Relaxed surfaces of Sc2SbS (Pnma)

Miller indices refer to the conventional cell with roughly a = 6.7 Å, b = 4.0 Å, c = 13.2 Å. A slab's termination, or an adsorbate's site, needn't be the most stable one. Unless it was free, the lattice is the bulk crystal's, which may come from another functional.

A (111) slab with SSb beyond the crystal's formula (16 S, 16 Sb and 30 Sc atoms), relaxed in r2SCAN:
62
Lattice="7.797 0 0 2.0469 13.6442 0 0 0 28.0792" pbc="T T F"
Sb 6.878 6.175 7.504
S 3.125 6.679 7.666
Sc 4.409 4.531 8.005
S 5.893 2.417 8.323
Sb 2.031 2.879 8.382
Sc 1.17 7.341 9.107
Sc 4.934 7.593 9.115
Sc 7.788 0.885 9.243
Sc 4.014 0.945 9.313
Sc 7.369 4.192 9.524
Sb 4.056 12.456 9.616
S 7.928 12.913 9.793
Sc 9.433 10.996 10.299
S 2.976 8.732 10.445
Sb 7.028 9.201 10.486
Sb 4.876 5.257 10.839
S 1.029 5.702 10.998
Sc 2.439 3.567 11.262
S 3.929 1.599 11.728
Sc 4.563 10.308 11.684
Sb 7.747 2.136 11.813
Sc 7.815 13.57 12.33
Sc 1.997 0.029 12.44
Sc 6.939 6.753 12.417
Sc 2.893 6.886 12.365
Sc 5.322 3.36 13.013
Sb 2.089 11.552 13.042
S 5.89 12.017 13.123
Sc 7.4 10.015 13.405
S 8.775 7.851 13.802
Sb 4.953 8.354 13.918
Sb 2.844 4.428 14.162
S 6.82 4.93 14.278
Sc 8.194 2.767 14.674
S 1.907 0.764 14.956
Sb 5.708 1.23 15.037
Sc 2.475 9.422 15.067
Sc 5.8 12.752 15.639
Sc 4.905 5.896 15.714
Sc 8.655 6.029 15.662
Sc 2.029 12.856 15.749
Sb 7.847 10.646 16.266
Sc 3.234 2.474 16.395
S 3.868 11.183 16.351
Sc 5.358 9.214 16.817
S 6.768 7.079 17.081
Sb 2.921 7.524 17.241
Sb 0.769 3.581 17.593
S 4.821 4.05 17.635
Sc 6.162 1.786 17.78
S 9.713 13.513 18.286
Sb 3.741 0.325 18.463
Sc 8.225 8.59 18.555
Sc 3.783 11.837 18.767
Sc 7.806 11.896 18.836
Sc 2.864 5.189 18.964
Sc 6.627 5.44 18.972
Sb 5.766 9.902 19.697
S 1.904 10.364 19.756
Sc 3.388 8.251 20.075
S 4.672 6.102 20.413
Sb 8.716 6.607 20.575

A (111) slab (16 S, 16 Sb and 32 Sc atoms), relaxed in r2SCAN:
64
Lattice="7.797 0 0 2.0469 13.6442 0 0 0 30.3873" pbc="T T F"
Sc 1.47 5.128 7.957
Sb 6.856 6.228 8.603
S 3.112 6.658 8.789
Sc 4.492 4.443 9.263
S 5.91 2.365 9.49
Sb 2.003 2.837 9.466
Sc 7.72 0.813 10.443
Sc 1.149 7.424 10.399
Sc 4.925 7.589 10.374
Sc 4.025 0.894 10.487
Sc 7.343 4.159 10.77
Sb 4.042 12.447 10.757
S 7.881 12.855 10.961
Sc 9.426 10.977 11.479
S 2.975 8.739 11.605
Sb 7.003 9.208 11.65
Sb 4.872 5.251 12.003
S 1.03 5.695 12.181
Sc 2.425 3.567 12.419
Sc 4.55 10.288 12.848
S 3.921 1.601 12.874
Sb 7.741 2.124 12.965
Sc 2.886 6.876 13.537
Sc 7.808 13.564 13.499
Sc 1.992 0.021 13.588
Sc 6.931 6.755 13.576
Sc 5.317 3.36 14.162
Sb 2.087 11.553 14.205
S 5.874 12.012 14.28
Sc 7.387 10.024 14.582
S 8.766 7.865 14.961
Sb 4.955 8.353 15.081
Sb 2.842 4.428 15.306
S 6.828 4.916 15.426
Sc 8.207 2.757 15.806
S 1.923 0.77 16.107
Sb 5.71 1.228 16.183
Sc 2.48 9.421 16.225
Sc 4.911 5.906 16.85
Sc 8.663 6.026 16.812
Sc 5.805 12.76 16.799
Sc 2.036 12.862 16.888
Sb 7.853 10.657 17.423
Sc 3.247 2.493 17.539
S 3.876 11.181 17.513
Sc 5.372 9.215 17.968
S 6.767 7.086 18.206
Sb 2.925 7.531 18.384
Sb 0.794 3.574 18.738
S 4.822 4.042 18.782
Sc 6.168 1.805 18.908
S 9.76 13.571 19.426
Sb 3.755 0.334 19.63
Sc 8.251 8.623 19.617
Sc 3.772 11.887 19.901
Sc 7.875 11.968 19.945
Sc 2.873 5.193 20.013
Sc 6.648 5.357 19.988
Sb 5.794 9.945 20.921
S 1.887 10.417 20.897
Sc 3.305 8.339 21.124
S 4.685 6.124 21.598
Sb 8.738 6.553 21.785
Sc 6.328 7.654 22.43

A (111) slab with S2Sc2 beyond the crystal's formula (16 S, 14 Sb and 30 Sc atoms), relaxed in r2SCAN:
60
Lattice="7.797 0 0 2.0469 13.6442 0 0 0 27.7489" pbc="T T F"
S 3.285 6.719 7.453
Sc 4.166 4.411 8.013
S 5.843 2.495 8.135
Sb 1.893 2.859 8.246
Sc 7.701 0.869 9.101
Sc 1.382 7.359 9.076
Sc 4.892 7.573 9.138
Sc 3.981 0.952 9.172
Sb 4.025 12.484 9.429
Sc 7.311 4.139 9.522
S 7.869 12.904 9.628
Sc 9.432 11.008 10.129
Sb 7.063 9.15 10.215
S 3.002 8.74 10.34
Sb 4.861 5.224 10.7
S 1.034 5.679 10.854
Sc 2.413 3.552 11.15
Sc 4.593 10.322 11.498
S 3.917 1.595 11.585
Sb 7.714 2.13 11.671
Sc 6.941 6.749 12.249
Sc 2.903 6.845 12.24
Sc 7.808 13.565 12.174
Sc 1.988 0.024 12.275
Sc 5.301 3.359 12.878
Sb 2.094 11.557 12.864
S 5.889 12.016 12.951
Sc 7.404 10.017 13.221
S 8.771 7.861 13.623
Sb 4.971 8.364 13.724
Sb 2.826 4.418 14.024
S 6.824 4.921 14.126
Sc 8.19 2.764 14.528
S 1.908 0.766 14.798
Sb 5.703 1.225 14.885
Sc 2.496 9.422 14.871
Sc 4.894 5.936 15.509
Sc 8.654 6.033 15.499
Sc 5.809 12.758 15.474
Sc 2.036 12.861 15.574
Sb 7.88 10.651 16.077
S 3.88 11.187 16.164
Sc 3.204 2.459 16.251
Sc 5.384 9.23 16.599
S 6.763 7.103 16.895
Sb 2.936 7.558 17.049
S 4.795 4.042 17.409
Sb 0.734 3.631 17.534
Sc 6.162 1.774 17.62
S 9.771 13.522 18.121
Sc 8.283 8.642 18.227
Sb 3.773 0.298 18.319
Sc 2.905 5.209 18.611
Sc 3.816 11.83 18.577
Sc 7.893 11.912 18.648
Sc 6.415 5.423 18.672
Sb 5.904 9.923 19.503
S 1.954 10.287 19.614
Sc 3.631 8.37 19.736
S 4.512 6.062 20.296

A (111) slab with S3Sb beyond the crystal's formula (18 S, 16 Sb and 30 Sc atoms), relaxed in r2SCAN:
64
Lattice="7.797 0 0 2.0469 13.6442 0 0 0 28.6153" pbc="T T F"
Sb 6.623 6.359 7.845
S 2.883 6.401 7.987
S 2.28 9.621 8.093
Sc 4.43 4.544 8.307
S 5.932 2.421 8.593
Sb 2.044 2.836 8.652
Sc 4.357 8.092 8.959
Sc 8.863 7.636 9.165
Sc 7.818 0.889 9.518
Sc 4.041 0.941 9.568
Sc 7.393 4.262 9.711
Sb 4.113 12.483 9.927
Sc 1.691 10.837 10.147
S 7.981 12.921 10.09
Sb 6.905 9.205 10.751
S 2.916 8.664 10.991
Sb 4.888 5.305 11.086
S 1.04 5.785 11.167
Sc 2.463 3.618 11.483
S 3.938 1.613 11.987
Sc 4.561 10.344 11.986
Sb 7.769 2.166 12.083
Sc 6.944 6.771 12.603
Sc 7.841 13.585 12.602
Sc 2.005 0.035 12.707
Sc 2.906 6.818 12.685
Sb 2.076 11.533 13.247
Sc 5.332 3.367 13.27
S 5.915 12.034 13.404
Sc 7.41 10.006 13.648
S 8.769 7.822 14.078
Sb 4.972 8.374 14.202
Sb 2.825 4.407 14.413
S 6.825 4.959 14.537
Sc 8.185 2.775 14.968
S 1.882 0.748 15.211
Sc 2.465 9.415 15.345
Sb 5.721 1.248 15.368
Sc 4.891 5.964 15.931
Sc 5.792 12.747 15.908
Sc 8.65 6.01 16.013
Sc 2.003 12.841 16.013
Sb 7.825 10.616 16.532
Sc 3.236 2.437 16.629
S 3.859 11.169 16.628
Sc 5.334 9.163 17.132
S 6.757 6.996 17.449
Sb 2.909 7.476 17.529
S 4.881 4.117 17.624
Sb 0.892 3.577 17.864
Sc 6.106 1.944 18.469
S 9.66 13.505 18.525
Sb 3.684 0.298 18.688
Sc 8.201 8.52 18.905
Sc 3.756 11.841 19.048
Sc 7.776 11.893 19.098
Sc 6.731 5.145 19.45
Sc 3.44 4.69 19.656
Sb 5.753 9.945 19.964
S 1.865 10.361 20.022
Sc 3.367 8.238 20.308
S 5.517 3.161 20.523
S 4.914 6.381 20.628
Sb 1.174 6.423 20.77

A (111) slab with S2Sc2 beyond the crystal's formula (26 S, 24 Sb and 50 Sc atoms), relaxed in r2SCAN:
100
Lattice="13.7969 0 0 -2.3135 15.4215 0 0 0 27.0668" pbc="T T F"
Sc 4.094 6.979 7.91
Sc 2.919 14.758 7.919
S 7.98 11.619 8.287
Sb 6.007 1.859 8.584
Sb 4.779 9.509 8.581
S 4.672 13.367 8.711
S 5.867 5.599 8.758
Sc 3.901 3.931 9.281
Sc 2.771 11.642 9.287
S 2.076 2.221 9.487
Sb 1.94 6.139 9.469
S 0.927 9.923 9.476
Sb 0.798 13.861 9.487
Sc 9.569 10.887 9.846
Sc 6.221 11.698 9.96
Sc 6.324 7.629 10.335
Sc 0.83 0.224 10.416
Sc 7.045 3.951 10.368
Sc -0.347 7.878 10.411
Sc 5.177 15.385 10.36
Sc 0.34 3.857 10.499
Sc -0.732 11.571 10.509
Sb 11.764 5.539 10.731
Sc 4.063 1.07 10.771
Sc 2.899 8.773 10.767
S 11.55 9.528 10.833
Sb 10.646 13.314 10.776
S 12.725 1.817 10.935
Sc 11.043 0.055 11.423
Sc 9.935 7.676 11.422
S 6.758 13.758 11.533
Sb 8.955 2.137 11.647
S 7.921 6.054 11.557
Sb 7.782 9.794 11.752
Sb 4.747 3.659 12.037
Sb 3.658 11.36 11.999
S 4.63 7.526 12.166
S 3.475 15.24 12.176
Sc 2.725 5.837 12.427
Sc 1.613 13.518 12.464
Sc 9.681 4.725 12.78
Sc 8.521 12.486 12.848
Sb 2.1 0.366 12.935
S 1.037 4.045 12.894
Sb 0.925 8.094 12.924
S -0.111 11.749 12.912
Sc 13.428 1.976 13.458
Sc 6.1 5.872 13.474
Sc 12.289 9.68 13.498
Sc 4.942 13.581 13.478
Sc 6.541 1.84 13.589
Sc -0.805 5.741 13.569
Sc 5.384 9.549 13.593
Sc -1.944 13.446 13.609
Sb 10.558 7.328 14.143
Sb 9.384 15.055 14.131
Sc 2.962 2.936 14.219
S 11.594 3.672 14.154
S 10.447 11.377 14.173
Sc 1.803 10.697 14.287
Sc 9.87 1.903 14.603
Sc 8.759 9.584 14.64
S 8.009 0.181 14.891
S 6.853 7.896 14.901
Sb 6.736 11.763 15.03
Sb 7.825 4.062 15.067
Sb 3.701 5.628 15.315
Sb 2.528 13.285 15.42
S 4.725 1.663 15.534
S 3.562 9.368 15.51
Sc 1.548 7.745 15.645
Sc 0.441 15.366 15.644
S -1.242 13.605 16.132
S -0.067 5.894 16.234
Sb 0.838 2.107 16.29
Sc 8.584 6.649 16.3
Sb -0.281 9.883 16.336
Sc 7.42 14.351 16.296
Sc 12.216 3.85 16.557
Sc 11.143 11.565 16.568
Sc 6.306 0.037 16.707
Sc 11.831 7.544 16.656
Sc 5.16 7.792 16.732
Sc 4.438 11.471 16.699
Sc 10.654 15.197 16.65
Sc 5.262 3.723 17.107
Sc 1.914 4.535 17.221
Sb 10.686 1.56 17.58
S 10.556 5.499 17.591
Sb 9.543 9.283 17.598
S 9.407 13.2 17.579
Sc 8.713 3.78 17.78
Sc 7.583 11.49 17.786
S 5.616 9.823 18.309
S 6.811 2.054 18.356
Sb 6.704 5.913 18.486
Sb 5.476 13.563 18.483
S 3.503 3.803 18.78
Sc 8.565 0.663 19.148
Sc 7.39 8.443 19.156
